Relaxed structures from a DFT study of InCp adsorbed on amorphous InGaZnO4 with 6.9 OH per nm²

They can include metastable forms and reference structures, such as a clean host or a free molecule. Learned potentials proposed many of the starting structures, and made any amorphous part.

A slab (C5Ga12H19In13O55Zn12), relaxed in r2SCAN+rVV10 with the first 49 atoms held:
116
Lattice="10.829 0 0 0.3179 10.7511 0 0 0 33" pbc="T T F"
H 6.159 1.301 5.038
H 9.985 6.903 5
O 6.706 1.677 5.732
H 1.831 8.44 5.737
O 10.09 6.826 5.95
H 6.772 5.285 6.134
O 8.868 9.608 6.05
O 2.513 8.651 6.381
H 3.297 10.146 6.561
Zn 3.717 7.121 6.902
Zn 6.086 3.032 7.03
O 6.423 4.947 6.963
O 2.601 5.678 7.016
In 7.698 0.346 7.124
Zn 0.766 6.134 7.088
Ga 9.493 8.29 7.071
O 3.888 10.652 7.162
O 5.386 7.717 7.442
O 4.489 2.702 8.114
O 0.259 7.92 8.051
O 1.716 3.176 8.243
Zn 1.709 9.127 8.236
Ga 4.83 9.322 8.173
O 7.258 2.042 8.269
In 2.622 1.39 8.402
H 9.552 5.044 8.396
O 10.501 5.272 8.447
O 8.415 7.617 8.45
O 6.345 10.305 8.376
In 3.377 4.463 8.578
In 6.727 6.307 8.645
O 9.246 10.389 8.787
O 0.994 0.127 8.881
O 3.435 8.629 9.243
In 5.629 1.426 9.6
O 8.09 4.944 9.619
O 4.987 5.459 9.582
Ga 10.218 0.599 9.681
O 9.913 2.411 9.734
Zn 8.079 2.971 9.749
In 10.23 7.105 9.838
In 7.68 9.351 9.783
In 0.573 3.853 9.89
O 3.678 0.929 10.12
O 2.184 5.177 10.183
Zn 4.381 7.154 10.381
O 6.287 7.765 10.385
O 6.467 2.804 10.964
Zn 2.419 8.977 10.968
O 0.559 8.515 10.876
O 6.591 0.075 10.976
O 1.537 2.36 11.115
O 10.398 5.542 11.207
Zn 5.667 4.568 11.299
Ga 8.678 4.982 11.431
O 9.957 0.354 11.523
O 8.757 8.321 11.469
Ga 2.895 1.194 11.862
O 3.307 7.315 11.904
Ga 7.103 7.535 12.071
Ga 10.276 9.349 12.079
O 8.914 3.325 12.221
O 7.183 5.713 12.22
In 2.31 5.414 12.279
O 3.055 10.108 12.316
In 10.761 2.19 12.464
In 6.556 1.261 12.604
O 4.261 4.59 12.67
O 4.467 1.637 12.852
Zn 4.109 8.624 13.136
O 6.013 8.432 13.23
O 1.641 1.34 13.452
O 0.956 4.043 13.525
Ga 4.721 3.212 13.77
O 1.33 6.566 13.806
O 10.795 9.63 13.823
O 6.605 2.942 14.027
Ga 8.408 3.377 14.024
O 7.405 0.012 14.085
H 1.87 7.256 14.246
Zn 1.888 10.302 14.181
O 9.718 2.101 14.435
Ga 7.001 9.164 14.612
Zn 9.209 0.308 14.746
O 9.12 4.934 14.66
O 8.349 7.926 14.689
O 2.906 8.695 14.7
Ga 0.261 5.317 14.787
In 1.544 2.542 15.12
O 3.647 3.029 15.276
H 4.369 6.392 15.284
Zn 10.333 8.448 15.262
H 3.356 8.746 15.551
Ga 8.627 6.402 15.67
O 1.432 0.633 15.999
H 3.834 3.715 15.955
O 10.452 6.708 15.962
O 5.91 9.181 16.092
O 0.817 4.16 16.236
C 4.061 6.062 16.27
H 5.721 10.072 16.406
O 10.001 10.069 16.369
H 0.659 0.397 16.53
H 2.177 7.205 16.655
H 5.613 4.538 16.794
H 1.417 4.607 16.864
C 4.689 5.04 17.044
C 2.901 6.471 16.976
O 7.473 6.301 17.062
H 9.362 9.981 17.081
H 7.702 5.607 17.688
In 5.399 7.474 18.004
C 3.921 4.843 18.212
C 2.822 5.721 18.167
H 2.071 5.839 18.935
H 4.15 4.147 19.007

A slab (C5Ga12H19In13O55Zn12), relaxed in r2SCAN+rVV10 with the first 49 atoms held:
116
Lattice="10.829 0 0 0.3179 10.7511 0 0 0 33" pbc="T T F"
H 6.159 1.301 5.038
H 9.985 6.903 5
O 6.706 1.677 5.732
H 1.831 8.44 5.737
O 10.09 6.826 5.95
H 6.772 5.285 6.134
O 8.868 9.608 6.05
O 2.513 8.651 6.381
H 3.297 10.146 6.561
Zn 3.717 7.121 6.902
Zn 6.086 3.032 7.03
O 6.423 4.947 6.963
O 2.601 5.678 7.016
In 7.698 0.346 7.124
Zn 0.766 6.134 7.088
Ga 9.493 8.29 7.071
O 3.888 10.652 7.162
O 5.386 7.717 7.442
O 4.489 2.702 8.114
O 0.259 7.92 8.051
O 1.716 3.176 8.243
Zn 1.709 9.127 8.236
Ga 4.83 9.322 8.173
O 7.258 2.042 8.269
In 2.622 1.39 8.402
H 9.552 5.044 8.396
O 10.501 5.272 8.447
O 8.415 7.617 8.45
O 6.345 10.305 8.376
In 3.377 4.463 8.578
In 6.727 6.307 8.645
O 9.246 10.389 8.787
O 0.994 0.127 8.881
O 3.435 8.629 9.243
In 5.629 1.426 9.6
O 8.09 4.944 9.619
O 4.987 5.459 9.582
Ga 10.218 0.599 9.681
O 9.913 2.411 9.734
Zn 8.079 2.971 9.749
In 10.23 7.105 9.838
In 7.68 9.351 9.783
In 0.573 3.853 9.89
O 3.678 0.929 10.12
O 2.184 5.177 10.183
Zn 4.381 7.154 10.381
O 6.287 7.765 10.385
O 6.467 2.804 10.964
Zn 2.419 8.977 10.968
O 0.559 8.514 10.876
O 6.591 0.075 10.976
O 1.537 2.361 11.116
O 10.398 5.542 11.208
Zn 5.668 4.568 11.299
Ga 8.678 4.982 11.431
O 9.958 0.354 11.523
O 8.758 8.321 11.469
Ga 2.895 1.194 11.862
O 3.306 7.315 11.904
Ga 7.104 7.535 12.071
Ga 10.276 9.349 12.079
O 8.914 3.324 12.22
O 7.184 5.713 12.22
In 2.31 5.414 12.279
O 3.055 10.108 12.316
In 10.761 2.19 12.465
In 6.556 1.261 12.604
O 4.261 4.591 12.67
O 4.467 1.638 12.853
Zn 4.109 8.624 13.135
O 6.014 8.433 13.229
O 1.641 1.34 13.452
O 0.957 4.044 13.525
Ga 4.723 3.214 13.769
O 1.332 6.566 13.808
O 10.796 9.629 13.824
O 6.605 2.943 14.027
Ga 8.409 3.376 14.023
O 7.405 0.012 14.086
H 1.872 7.256 14.247
Zn 1.889 10.303 14.182
O 9.717 2.1 14.434
Ga 7 9.165 14.612
Zn 9.209 0.308 14.746
O 9.12 4.935 14.655
O 8.349 7.928 14.689
O 2.909 8.696 14.7
Ga 0.26 5.318 14.787
In 1.548 2.544 15.12
O 3.649 3.037 15.277
H 4.388 6.36 15.306
Zn 10.331 8.448 15.263
H 3.364 8.75 15.548
Ga 8.623 6.401 15.666
O 1.435 0.635 15.999
H 3.832 3.727 15.953
O 10.448 6.707 15.963
O 5.906 9.181 16.09
O 0.817 4.161 16.236
C 4.062 6.05 16.292
H 5.718 10.072 16.404
O 10.003 10.07 16.369
H 0.662 0.399 16.531
H 2.186 7.221 16.632
H 5.585 4.512 16.863
H 1.41 4.609 16.869
O 7.457 6.292 17.048
C 2.897 6.484 16.974
C 4.665 5.031 17.091
H 9.366 9.983 17.083
H 7.681 5.593 17.671
In 5.396 7.478 18.006
C 2.79 5.753 18.176
C 3.877 4.861 18.25
H 2.028 5.893 18.93
H 4.084 4.176 19.06

A slab (C5Ga12H19In13O55Zn12), relaxed in r2SCAN+rVV10 with the first 49 atoms held:
116
Lattice="10.829 0 0 0.3179 10.7511 0 0 0 33" pbc="T T F"
H 6.159 1.301 5.038
H 9.985 6.903 5
O 6.706 1.677 5.732
H 1.831 8.44 5.737
O 10.09 6.826 5.95
H 6.772 5.285 6.134
O 8.868 9.608 6.05
O 2.513 8.651 6.381
H 3.297 10.146 6.561
Zn 3.717 7.121 6.902
Zn 6.086 3.032 7.03
O 6.423 4.947 6.963
O 2.601 5.678 7.016
In 7.698 0.346 7.124
Zn 0.766 6.134 7.088
Ga 9.493 8.29 7.071
O 3.888 10.652 7.162
O 5.386 7.717 7.442
O 4.489 2.702 8.114
O 0.259 7.92 8.051
O 1.716 3.176 8.243
Zn 1.709 9.127 8.236
Ga 4.83 9.322 8.173
O 7.258 2.042 8.269
In 2.622 1.39 8.402
H 9.552 5.044 8.396
O 10.501 5.272 8.447
O 8.415 7.617 8.45
O 6.345 10.305 8.376
In 3.377 4.463 8.578
In 6.727 6.307 8.645
O 9.246 10.389 8.787
O 0.994 0.127 8.881
O 3.435 8.629 9.243
In 5.629 1.426 9.6
O 8.09 4.944 9.619
O 4.987 5.459 9.582
Ga 10.218 0.599 9.681
O 9.913 2.411 9.734
Zn 8.079 2.971 9.749
In 10.23 7.105 9.838
In 7.68 9.351 9.783
In 0.573 3.853 9.89
O 3.678 0.929 10.12
O 2.184 5.177 10.183
Zn 4.381 7.154 10.381
O 6.287 7.765 10.385
O 6.467 2.804 10.964
Zn 2.419 8.977 10.968
O 0.563 8.508 10.876
O 6.578 0.07 10.964
O 1.545 2.37 11.124
O 10.396 5.542 11.212
Zn 5.66 4.566 11.286
Ga 8.675 4.98 11.433
O 8.762 8.325 11.449
O 9.974 0.351 11.525
Ga 2.903 1.204 11.866
O 3.304 7.319 11.911
Ga 7.115 7.546 12.091
Ga 10.277 9.343 12.077
O 8.927 3.317 12.214
O 7.176 5.715 12.212
In 2.301 5.426 12.293
O 3.027 10.12 12.318
In 10.771 2.188 12.461
In 6.55 1.255 12.582
O 4.256 4.582 12.657
O 4.46 1.644 12.877
Zn 4.084 8.65 13.132
O 5.988 8.495 13.195
O 1.656 1.355 13.467
O 0.948 4.067 13.549
Ga 4.751 3.232 13.778
O 1.31 6.579 13.834
O 10.802 9.599 13.826
O 7.469 0.02 14.016
O 6.626 2.89 13.986
Ga 8.426 3.337 14.017
Zn 1.861 10.313 14.18
H 1.839 7.266 14.287
O 9.754 2.086 14.44
H 6.552 5.341 14.433
O 8.318 7.853 14.466
Ga 7.062 9.181 14.533
Zn 9.251 0.292 14.736
O 9.088 4.882 14.697
O 2.91 8.732 14.735
Ga 0.173 5.351 14.787
In 1.544 2.585 15.108
H 4.851 7.198 15.111
Zn 10.225 8.372 15.204
O 3.659 3.13 15.29
C 6.294 5.539 15.471
Ga 8.348 6.371 15.634
H 3.333 8.845 15.593
C 5.216 6.429 15.772
O 1.406 0.684 16.016
H 3.908 3.759 15.988
O 10.285 6.662 15.953
O 6.125 9.401 16.119
O 0.967 4.273 16.216
O 9.897 9.992 16.348
H 5.969 10.337 16.291
C 6.328 4.572 16.547
H 0.645 0.455 16.565
H 7.012 3.738 16.627
H 0.463 4.278 17.034
C 4.663 6.068 16.998
H 9.178 9.891 16.979
O 7.97 7.139 17.346
H 3.769 6.489 17.441
C 5.368 4.914 17.481
H 8.796 7.207 17.839
In 6.117 8.094 18.138
H 5.198 4.423 18.429

A slab (C5Ga12H19In13O55Zn12), relaxed in r2SCAN+rVV10 with the first 49 atoms held:
116
Lattice="10.829 0 0 0.3179 10.7511 0 0 0 33" pbc="T T F"
H 6.159 1.301 5.038
H 9.985 6.903 5
O 6.706 1.677 5.732
H 1.831 8.44 5.737
O 10.09 6.826 5.95
H 6.772 5.285 6.134
O 8.868 9.608 6.05
O 2.513 8.651 6.381
H 3.297 10.146 6.561
Zn 3.717 7.121 6.902
Zn 6.086 3.032 7.03
O 6.423 4.947 6.963
O 2.601 5.678 7.016
In 7.698 0.346 7.124
Zn 0.766 6.134 7.088
Ga 9.493 8.29 7.071
O 3.888 10.652 7.162
O 5.386 7.717 7.442
O 4.489 2.702 8.114
O 0.259 7.92 8.051
O 1.716 3.176 8.243
Zn 1.709 9.127 8.236
Ga 4.83 9.322 8.173
O 7.258 2.042 8.269
In 2.622 1.39 8.402
H 9.552 5.044 8.396
O 10.501 5.272 8.447
O 8.415 7.617 8.45
O 6.345 10.305 8.376
In 3.377 4.463 8.578
In 6.727 6.307 8.645
O 9.246 10.389 8.787
O 0.994 0.127 8.881
O 3.435 8.629 9.243
In 5.629 1.426 9.6
O 8.09 4.944 9.619
O 4.987 5.459 9.582
Ga 10.218 0.599 9.681
O 9.913 2.411 9.734
Zn 8.079 2.971 9.749
In 10.23 7.105 9.838
In 7.68 9.351 9.783
In 0.573 3.853 9.89
O 3.678 0.929 10.12
O 2.184 5.177 10.183
Zn 4.381 7.154 10.381
O 6.287 7.765 10.385
O 6.467 2.804 10.964
Zn 2.419 8.977 10.968
O 0.559 8.515 10.875
O 6.591 0.075 10.976
O 1.537 2.36 11.115
O 10.398 5.542 11.207
Zn 5.667 4.568 11.299
Ga 8.678 4.982 11.431
O 9.956 0.354 11.523
O 8.758 8.321 11.468
Ga 2.895 1.194 11.861
O 3.308 7.315 11.905
Ga 7.104 7.535 12.071
Ga 10.276 9.349 12.079
O 8.914 3.325 12.222
O 7.184 5.713 12.22
In 2.312 5.413 12.278
O 3.056 10.108 12.316
In 10.761 2.19 12.464
In 6.557 1.261 12.604
O 4.261 4.589 12.671
O 4.468 1.637 12.851
Zn 4.11 8.624 13.135
O 6.015 8.431 13.232
O 1.64 1.339 13.451
O 0.958 4.043 13.524
Ga 4.722 3.212 13.771
O 1.331 6.566 13.803
O 10.796 9.63 13.822
O 6.606 2.942 14.028
Ga 8.409 3.377 14.025
O 7.406 0.011 14.084
H 1.871 7.255 14.244
Zn 1.89 10.301 14.181
O 9.719 2.101 14.435
Ga 7.004 9.163 14.613
Zn 9.21 0.308 14.745
O 9.121 4.933 14.664
O 8.352 7.925 14.69
O 2.907 8.695 14.7
Ga 0.263 5.317 14.786
In 1.543 2.541 15.119
O 3.647 3.022 15.276
H 4.375 6.411 15.261
Zn 10.336 8.449 15.261
H 3.357 8.745 15.551
Ga 8.633 6.403 15.672
O 1.431 0.632 15.998
H 3.839 3.705 15.957
O 10.459 6.708 15.961
O 5.913 9.179 16.094
O 0.819 4.159 16.236
C 4.076 6.069 16.245
H 5.725 10.07 16.408
O 10.003 10.07 16.369
H 0.657 0.395 16.528
H 5.642 4.551 16.74
H 2.186 7.194 16.656
H 1.425 4.604 16.858
C 4.717 5.045 17.004
C 2.918 6.462 16.963
O 7.49 6.312 17.075
H 9.364 9.981 17.081
H 7.722 5.619 17.701
In 5.408 7.466 18.001
C 2.853 5.699 18.148
C 3.96 4.829 18.176
H 2.107 5.804 18.923
H 4.2 4.127 18.962
